Relaxed structures: P-6m2 WC(11-20) on I-42d AgGaTe2(101)

6 cells of WC(11-20) on 2 of AgGaTe2(101), with [1-102] along [11-1]; the film is strained by +2.0% and −1.3% in the plane and −0.2% along its normal. The learned potential PET-MAD placed the film on the substrate, for up to three pairs of terminations. DFT then relaxed up to 6 Å on each side of the interface, with the rest of the substrate held and the rest of the film rigid, and the same atoms of each slab alone.

The interface (16 Ag, 48 C, 16 Ga, 32 Te and 48 W atoms), relaxed in r2SCAN+rVV10:
160
Lattice="-3.1598 6.8112 0 -9.4794 -6.8112 0 0 0 46.08" pbc="T T F"
Te -5.369 -2.787 6.657
Te -2.209 4.024 6.657
Ag -9.644 -4.25 7.381
Ag -6.484 2.561 7.381
Ag -9.834 -1.406 8.086
Ag -3.514 -1.406 8.086
Te -10.905 1.196 8.568
Te -4.585 1.196 8.568
Ga -6.234 -3.451 9.017
Ga -3.075 3.361 9.017
Te -7.75 -1.418 9.833
Te -4.59 5.393 9.833
Ga -9.465 -6.113 10.51
Ga -6.306 0.698 10.51
Te -7.892 2.707 11.098
Te -1.572 2.707 11.098
Ag -9.479 -1.984 11.915
Ag -3.16 -1.984 11.915
Te -11.171 0.085 12.615
Te -4.852 0.085 12.615
Ag -9.479 2.154 13.315
Ag -3.16 2.154 13.315
Te -7.899 -2.535 14.114
Te -4.74 4.276 14.114
Ga -6.32 -0.518 14.714
Ga -3.16 6.293 14.714
Te -7.788 1.551 15.414
Te -1.468 1.551 15.414
Ga -9.479 -3.191 16.114
Ga -6.32 3.62 16.114
Te -11.059 -1.174 16.715
Te -4.74 -1.173 16.715
Ag -9.479 0.948 17.514
Ag -3.16 0.948 17.514
Te -8.011 -3.794 18.213
Te -4.852 3.017 18.213
Ag -6.32 -1.725 18.913
Ag -3.16 5.086 18.913
Te -7.899 0.396 19.712
Te -1.58 0.396 19.712
Ga -9.479 -4.398 20.313
Ga -6.32 2.414 20.313
Te -10.947 -2.328 21.013
Te -4.628 -2.328 21.013
Ga -9.479 -0.259 21.712
Ga -3.16 -0.259 21.712
Te -7.899 -5.053 22.313
Te -4.74 1.758 22.313
Ag -3.222 3.944 23.113
Ag -6.136 -3.064 23.224
Te -7.856 -0.857 23.674
Te -1.787 -0.829 23.862
Ag -9.487 -5.625 24.525
Ag -6.298 1.336 24.527
Te -1.729 3.204 25.381
Ga -9.506 -1.61 25.505
Te -7.879 3.277 25.557
Ga -3.459 -1.322 25.886
Te -10.885 0.344 26.526
Te -4.889 0.68 26.898
Te -8.087 -3.149 27.199
Te -4.449 5.098 27.784
Ga -10.999 -3.062 28.033
Ga -8.998 1.558 28.137
W -11.651 -0.645 29.259
W -4.226 1.626 29.315
W -6.96 2.802 29.342
C -4.964 3.613 29.305
W -6.368 -2.86 29.374
C -4.436 -2.117 29.438
W -9.011 -1.755 29.375
C -9.695 0.166 29.441
W -1.594 0.54 29.378
C -2.32 2.476 29.377
C -9.206 -5.514 29.462
C -7.053 -0.939 29.497
W -7.457 -5.218 30.713
W -10.072 -4.056 30.741
C -8.066 -3.123 30.746
C -10.709 -1.97 30.748
W -2.725 -1.778 30.708
W -5.351 -0.652 30.725
C -3.316 0.294 30.735
W -7.958 0.478 30.741
C -5.933 1.437 30.716
W -3.229 3.891 30.741
C -3.834 5.95 30.743
C -8.587 2.559 30.763
C -9.113 -5.38 32.19
W -6.393 -2.927 32.206
C -4.368 -1.975 32.186
W -9.03 -1.793 32.209
C -7.005 -0.835 32.203
W -11.659 -0.658 32.204
C -9.651 0.291 32.199
W -1.657 0.475 32.197
W -4.286 1.619 32.195
C -2.274 2.568 32.192
W -6.916 2.746 32.19
C -4.899 3.707 32.169
W -7.443 -5.194 33.642
W -10.08 -4.058 33.642
W -2.705 -1.788 33.634
W -5.335 -0.652 33.64
W -7.971 0.484 33.642
C -5.953 1.43 33.65
W -3.234 3.889 33.636
C -3.849 5.969 33.649
C -8.062 -3.114 33.656
C -10.696 -1.979 33.654
C -3.321 0.294 33.651
C -8.587 2.564 33.653
C -9.11 -5.379 35.095
W -6.393 -2.922 35.1
C -4.37 -1.973 35.095
W -9.026 -1.787 35.1
C -7.003 -0.838 35.095
W -11.659 -0.652 35.1
C -9.636 0.297 35.095
W -1.653 0.483 35.1
W -4.286 1.618 35.1
C -2.264 2.568 35.095
W -6.919 2.753 35.1
C -4.897 3.703 35.095
W -7.448 -5.203 36.54
W -10.081 -4.067 36.54
C -8.059 -3.11 36.541
C -10.692 -1.975 36.541
W -2.709 -1.797 36.54
W -5.342 -0.662 36.54
C -3.319 0.296 36.541
W -7.975 0.473 36.54
C -5.952 1.431 36.541
C -8.585 2.566 36.541
W -3.235 3.879 36.54
C -3.846 5.972 36.541
C -9.11 -5.396 38.007
W -6.394 -2.93 38.04
C -4.37 -1.991 38.007
W -9.027 -1.795 38.04
C -7.003 -0.855 38.007
W -11.66 -0.66 38.04
C -9.636 0.28 38.007
W -1.654 0.475 38.04
W -4.287 1.611 38.04
C -2.263 2.55 38.007
W -6.92 2.746 38.04
C -4.896 3.686 38.007
W -7.393 -5.114 39.331
W -10.027 -3.979 39.331
C -8.119 -3.222 39.304
C -10.752 -2.087 39.304
W -2.654 -1.708 39.331
W -5.287 -0.573 39.331
C -3.379 0.184 39.304
W -7.92 0.562 39.331
C -6.012 1.319 39.304
C -8.645 2.454 39.304
W -3.18 3.968 39.331
C -3.906 5.859 39.304

The strained slab of P-6m2 WC(11-20) alone (48 C and 48 W atoms), relaxed in r2SCAN+rVV10:
96
Lattice="-3.1598 6.8112 0 -9.4794 -6.8112 0 0 0 23.04" pbc="T T F"
W -6.34 -2.896 6.541
W -8.973 -1.76 6.541
W -11.607 -0.625 6.541
W -1.601 0.51 6.541
W -4.234 1.645 6.541
W -6.867 2.78 6.541
C -9.178 -5.543 6.587
C -4.438 -2.138 6.587
C -7.071 -1.003 6.587
C -9.704 0.133 6.587
C -2.332 2.403 6.587
C -4.965 3.538 6.587
W -7.445 -5.246 7.886
W -10.078 -4.111 7.886
C -8.061 -3.178 7.884
C -10.694 -2.043 7.884
W -2.705 -1.84 7.886
W -5.338 -0.705 7.886
C -3.321 0.227 7.884
W -7.971 0.43 7.886
C -5.954 1.363 7.884
C -8.587 2.498 7.884
W -3.232 3.836 7.886
C -3.848 5.903 7.884
C -9.115 -5.428 9.352
W -6.39 -2.974 9.352
C -4.376 -2.022 9.352
W -9.023 -1.839 9.352
C -7.009 -0.887 9.352
W -11.656 -0.703 9.352
C -9.642 0.248 9.352
W -1.65 0.432 9.352
W -4.283 1.567 9.352
C -2.269 2.518 9.352
W -6.916 2.702 9.352
C -4.902 3.653 9.352
W -7.441 -5.24 10.794
W -10.075 -4.104 10.794
C -8.058 -3.159 10.804
C -10.692 -2.023 10.804
W -2.702 -1.834 10.794
W -5.335 -0.699 10.794
C -3.319 0.247 10.804
W -7.968 0.436 10.794
C -5.952 1.382 10.804
C -8.585 2.517 10.804
W -3.228 3.842 10.794
C -3.845 5.923 10.804
C -9.107 -5.426 12.247
C -4.368 -2.02 12.247
C -7.001 -0.885 12.247
C -9.634 0.25 12.247
C -2.261 2.52 12.247
C -4.894 3.656 12.247
W -6.39 -2.97 12.252
W -9.023 -1.835 12.252
W -11.657 -0.699 12.252
W -1.651 0.436 12.252
W -4.284 1.571 12.252
W -6.917 2.706 12.252
W -7.446 -5.25 13.693
W -10.079 -4.115 13.693
C -8.056 -3.157 13.693
C -10.69 -2.022 13.693
W -2.706 -1.844 13.693
W -5.339 -0.709 13.693
C -3.317 0.249 13.693
W -7.973 0.426 13.693
C -5.95 1.384 13.693
C -8.583 2.519 13.693
W -3.233 3.832 13.693
C -3.843 5.925 13.693
C -9.107 -5.443 15.159
W -6.391 -2.977 15.192
C -4.367 -2.038 15.159
W -9.024 -1.842 15.192
C -7.001 -0.903 15.159
W -11.658 -0.707 15.192
C -9.634 0.233 15.159
W -1.651 0.428 15.192
W -4.285 1.563 15.192
C -2.261 2.503 15.159
W -6.918 2.699 15.192
C -4.894 3.638 15.159
W -7.391 -5.161 16.483
W -10.024 -4.026 16.483
C -8.117 -3.269 16.456
C -10.75 -2.134 16.456
W -2.651 -1.756 16.483
W -5.285 -0.62 16.483
C -3.377 0.136 16.456
W -7.918 0.515 16.483
C -6.01 1.271 16.456
C -8.643 2.407 16.456
W -3.178 3.92 16.483
C -3.903 5.812 16.456

The interface (16 Ag, 48 C, 16 Ga, 32 Te and 48 W atoms), relaxed in r2SCAN+rVV10:
160
Lattice="-3.1598 6.8112 0 -9.4794 -6.8112 0 0 0 46.08" pbc="T T F"
Te -7.819 -5.548 6.683
Te -4.66 1.263 6.683
Te -7.886 -1.323 7.623
Te -4.727 5.488 7.623
Ga -6.712 -3.6 7.893
Ga -3.552 3.211 7.893
Ga -9.507 -6.21 8.551
Ga -6.348 0.601 8.551
Te -7.775 2.736 9.314
Te -1.456 2.736 9.314
Ag -9.338 -1.855 9.931
Ag -3.018 -1.855 9.931
Te -11.207 0.058 10.691
Te -4.888 0.058 10.691
Ag -9.51 2.126 11.395
Ag -3.191 2.126 11.395
Te -7.899 -2.535 12.209
Te -4.74 4.276 12.209
Ga -6.32 -0.518 12.81
Ga -3.16 6.293 12.81
Te -7.788 1.551 13.509
Te -1.468 1.551 13.509
Ga -9.479 -3.191 14.209
Ga -6.32 3.62 14.209
Te -11.059 -1.174 14.81
Te -4.74 -1.173 14.81
Ag -9.479 0.948 15.609
Ag -3.16 0.948 15.609
Te -8.011 -3.794 16.309
Te -4.852 3.017 16.309
Ag -6.32 -1.725 17.008
Ag -3.16 5.086 17.008
Te -7.899 0.396 17.807
Te -1.58 0.396 17.807
Ga -9.479 -4.398 18.408
Ga -6.32 2.414 18.408
Te -10.947 -2.328 19.108
Te -4.628 -2.328 19.108
Ga -9.479 -0.259 19.808
Ga -3.16 -0.259 19.808
Te -7.899 -5.053 20.408
Te -4.74 1.758 20.408
Ag -6.32 -2.932 21.207
Ag -3.16 3.88 21.207
Te -8.011 -0.863 21.907
Te -1.692 -0.862 21.907
Ag -9.479 -5.604 22.607
Ag -6.32 1.207 22.607
Te -7.823 3.377 23.341
Te -1.625 3.274 23.424
Ga -9.467 -1.56 23.971
Ga -3.144 -1.354 24.119
Te -11.126 0.369 24.78
Te -4.686 0.673 24.831
Ga -6.386 -4.346 25.086
Ga -3.222 2.801 25.495
Te -7.742 -2.267 25.856
Te -4.731 4.899 26.244
Te -8.35 1.095 27.067
Ag -5.778 -0.616 27.166
Ag -9.959 -1.344 27.291
Te -1.73 2.224 27.726
Ag -8.446 -5.919 27.765
Ag -6.815 4.137 27.863
W -8.977 -3.539 29.37
W -4.271 -0.108 29.401
C -2.321 0.695 29.359
W -6.828 1.026 29.375
W -9.559 2.193 29.383
W -2.161 4.425 29.388
W -4.769 5.561 29.365
C -7.079 -2.726 29.476
C -9.727 -1.609 29.49
C -12.345 -0.44 29.453
C -4.933 1.81 29.48
C -7.579 3 29.512
W -7.968 -1.283 30.741
C -8.579 0.799 30.749
C -8.061 -4.876 30.79
C -10.689 -3.765 30.767
W -5.346 -2.415 30.778
C -3.312 -1.473 30.801
C -5.952 -0.34 30.774
W -10.603 -0.14 30.752
W -0.596 0.973 30.771
W -3.24 2.137 30.757
W -5.874 3.254 30.779
C -3.853 4.196 30.774
W -9.026 -3.553 32.228
C -7.013 -2.599 32.228
C -9.644 -1.463 32.214
C -12.279 -0.332 32.227
W -4.285 -0.151 32.239
C -2.269 0.804 32.213
W -6.919 0.988 32.233
C -4.9 1.939 32.225
W -9.549 2.121 32.234
C -7.537 3.075 32.239
W -2.178 4.391 32.226
W -4.814 5.527 32.23
C -8.062 -4.873 33.683
C -10.696 -3.737 33.681
W -5.34 -2.413 33.676
C -3.321 -1.47 33.689
W -7.972 -1.279 33.669
C -5.956 -0.332 33.684
W -10.606 -0.144 33.667
C -8.59 0.799 33.684
W -0.599 0.993 33.671
W -3.231 2.127 33.668
W -5.864 3.263 33.678
C -3.846 4.209 33.682
W -9.026 -3.549 35.132
C -7.004 -2.599 35.127
C -9.637 -1.464 35.127
C -12.27 -0.329 35.127
W -4.286 -0.143 35.132
C -2.264 0.806 35.127
W -6.92 0.992 35.132
C -4.897 1.941 35.127
W -9.553 2.127 35.132
C -7.53 3.077 35.127
W -2.18 4.398 35.132
W -4.813 5.533 35.132
C -8.059 -4.871 36.572
C -10.692 -3.736 36.572
W -5.342 -2.423 36.572
C -3.32 -1.466 36.572
W -7.975 -1.288 36.572
C -5.953 -0.33 36.572
W -10.608 -0.153 36.572
C -8.586 0.805 36.572
W -0.602 0.982 36.572
W -3.236 2.118 36.572
W -5.869 3.253 36.572
C -3.846 4.21 36.572
C -7.003 -2.617 38.039
C -9.636 -1.481 38.039
C -12.27 -0.346 38.039
C -2.264 0.789 38.039
C -4.897 1.924 38.039
C -7.53 3.059 38.039
W -9.027 -3.556 38.072
W -4.287 -0.151 38.072
W -6.92 0.985 38.072
W -9.554 2.12 38.072
W -2.181 4.39 38.072
W -4.814 5.525 38.072
C -8.119 -4.983 39.335
C -10.752 -3.848 39.335
C -3.38 -1.578 39.335
C -6.013 -0.443 39.335
C -8.646 0.693 39.335
C -3.906 4.098 39.335
W -5.287 -2.334 39.363
W -7.92 -1.199 39.363
W -10.554 -0.064 39.363
W -0.548 1.071 39.363
W -3.181 2.206 39.363
W -5.814 3.341 39.363
